Relaxed crystal structures

Y5AgBi3 (P63/mcm), relaxed in r2SCAN:
{"group": "P6_3/mcm", "cell": {"a": 9.365, "c": 6.478}, "sites": [["Y", "4d", "1/3", "2/3", 0], ["Y", "6g", 0.2689, 0, 0.25], ["Bi", "6g", 0.6179, 0, 0.25], ["Ag", "2b", 0, 0, 0]]}

Th5Ag2Bi (I4/mcm), relaxed in r2SCAN:
{"group": "I4/mcm", "cell": {"a": 7.914, "c": 15.02}, "sites": [["Th", "4c", 0, 0, 0], ["Th", "16l", 0.1512, 0.6512, 0.1527], ["Ag", "8h", 0.3694, 0.8694, 0], ["Bi", "4a", 0, 0, 0.25]]}

Y6AgBi2 (P-62m), relaxed in r2SCAN:
{"group": "P-62m", "cell": {"a": 8.432, "c": 4.282}, "sites": [["Y", "3f", 0.5934, 0, 0], ["Y", "3g", 0.2445, 0, 0.5], ["Ag", "1a", 0, 0, 0], ["Bi", "2d", "1/3", "2/3", 0.5]]}

Y5Ag2Bi (I4/mcm), relaxed in PBEsol:
{"group": "I4/mcm", "cell": {"a": 8.059, "c": 13.02}, "sites": [["Y", "4c", 0, 0, 0], ["Y", "16l", 0.1543, 0.6543, 0.1453], ["Ag", "8h", 0.3658, 0.8658, 0], ["Bi", "4a", 0, 0, 0.25]]}

Y5CuAgBi (Fmmm), relaxed in PBEsol:
{"group": "Fmmm", "cell": {"a": 11.003, "b": 11.61, "c": 12.885}, "sites": [["Y", "8e", 0.25, 0.25, 0], ["Y", "16n", 0.1647, 0, 0.1404], ["Y", "16m", 0, 0.3544, 0.1424], ["Ag", "8h", 0, 0.1357, 0], ["Cu", "8g", 0.3723, 0, 0], ["Bi", "8f", 0.25, 0.25, 0.25]]}

Y5AgCdBi (Fmmm), relaxed in r2SCAN:
{"group": "Fmmm", "cell": {"a": 11.801, "b": 11.668, "c": 13.065}, "sites": [["Y", "8e", 0.25, 0.25, 0], ["Y", "16n", 0.1495, 0, 0.1462], ["Y", "16m", 0, 0.3401, 0.1438], ["Ag", "8h", 0, 0.1325, 0], ["Cd", "8g", 0.3613, 0, 0], ["Bi", "8f", 0.25, 0.25, 0.25]]}

Nd5AgCdBi (Fmmm), relaxed in PBEsol:
{"group": "Fmmm", "cell": {"a": 12.107, "b": 11.872, "c": 13.003}, "sites": [["Nd", "8e", 0.25, 0.25, 0], ["Nd", "16n", 0.1494, 0, 0.1507], ["Nd", "16m", 0, 0.3383, 0.1446], ["Ag", "8h", 0, 0.1279, 0], ["Cd", "8g", 0.358, 0, 0], ["Bi", "8f", 0.25, 0.25, 0.25]]}

Y5AgZnBi (Fmmm), relaxed in r2SCAN:
{"group": "Fmmm", "cell": {"a": 11.481, "b": 11.606, "c": 13.049}, "sites": [["Y", "8e", 0.25, 0.25, 0], ["Y", "16n", 0.1556, 0, 0.1435], ["Y", "16m", 0, 0.3481, 0.1423], ["Ag", "8h", 0, 0.1346, 0], ["Zn", "8g", 0.3621, 0, 0], ["Bi", "8f", 0.25, 0.25, 0.25]]}

Y5AgAlBi (Fmmm), relaxed in r2SCAN:
{"group": "Fmmm", "cell": {"a": 11.735, "b": 11.544, "c": 13.059}, "sites": [["Y", "8e", 0.25, 0.25, 0], ["Y", "16n", 0.1518, 0, 0.145], ["Y", "16m", 0, 0.3413, 0.142], ["Ag", "8h", 0, 0.1325, 0], ["Al", "8g", 0.3598, 0, 0], ["Bi", "8f", 0.25, 0.25, 0.25]]}

CaY4AgAlBi (Fmmm), relaxed in PBEsol:
{"group": "Fmmm", "cell": {"a": 11.272, "b": 11.434, "c": 13.29}, "sites": [["Ca", "8e", 0.25, 0.25, 0], ["Y", "16n", 0.1564, 0, 0.146], ["Y", "16m", 0, 0.3407, 0.1469], ["Ag", "8h", 0, 0.129, 0], ["Al", "8g", 0.3706, 0, 0], ["Bi", "8f", 0.25, 0.25, 0.25]]}

CaY4AgSiBi (Fmmm), relaxed in PBEsol:
{"group": "Fmmm", "cell": {"a": 10.881, "b": 11.258, "c": 13.536}, "sites": [["Ca", "8e", 0.25, 0.25, 0], ["Y", "16n", 0.1644, 0, 0.1418], ["Y", "16m", 0, 0.3483, 0.1478], ["Ag", "8h", 0, 0.1306, 0], ["Si", "8g", 0.3789, 0, 0], ["Bi", "8f", 0.25, 0.25, 0.25]]}

CaY4AgAlBi (Fmmm), relaxed in r2SCAN:
{"group": "Fmmm", "cell": {"a": 11.349, "b": 11.57, "c": 13.534}, "sites": [["Ca", "8e", 0.25, 0.25, 0], ["Y", "16n", 0.1569, 0, 0.1449], ["Y", "16m", 0, 0.3417, 0.1468], ["Ag", "8h", 0, 0.1293, 0], ["Al", "8g", 0.3714, 0, 0], ["Bi", "8f", 0.25, 0.25, 0.25]]}

CaY4AgAlBi (Ima2), relaxed in r2SCAN:
{"group": "Ima2", "cell": {"a": 13.49, "b": 8.116, "c": 8.133}, "sites": [["Ca", "4b", 0.25, -0.0041, 0], ["Y", "8c", 0.3947, 0.6559, 0.157], ["Y", "8c", 0.3961, 0.3412, 0.842], ["Ag", "4b", 0.25, 0.8753, 0.3725], ["Al", "4b", 0.25, 0.1339, 0.6314], ["Bi", "4a", 0, 0, -0.0013]]}

CaY4AgAlBi (P21/m), relaxed in r2SCAN:
{"group": "P2_1/m", "cell": {"a": 8.798, "b": 6.681, "c": 9.06, "beta": 119.92}, "sites": [["Y", "4f", 0.3185, 0.0005, 0.6576], ["Y", "2e", 0.2595, 0.25, -0.0118], ["Y", "2e", -0.0198, 0.25, 0.2437], ["Ca", "2e", 0.7616, 0.25, 0.7637], ["Ag", "2e", 0.5964, 0.25, -0.0004], ["Al", "2e", 0.0029, 0.25, 0.6015], ["Bi", "2e", 0.3839, 0.25, 0.3826]]}

CaY4AgAlBi (P4/mbm), relaxed in r2SCAN:
{"group": "P4/mbm", "cell": {"a": 8.073, "c": 13.63}, "sites": [["Ca", "2a", 0, 0, 0], ["Ca", "2b", 0, 0, 0.5], ["Y", "8k", 0.1528, 0.6528, 0.145], ["Y", "8k", 0.3363, 0.8363, 0.3524], ["Ag", "4g", 0.3666, 0.8666, 0], ["Al", "4h", 0.122, 0.622, 0.5], ["Bi", "4e", 0, 0, 0.2507]]}
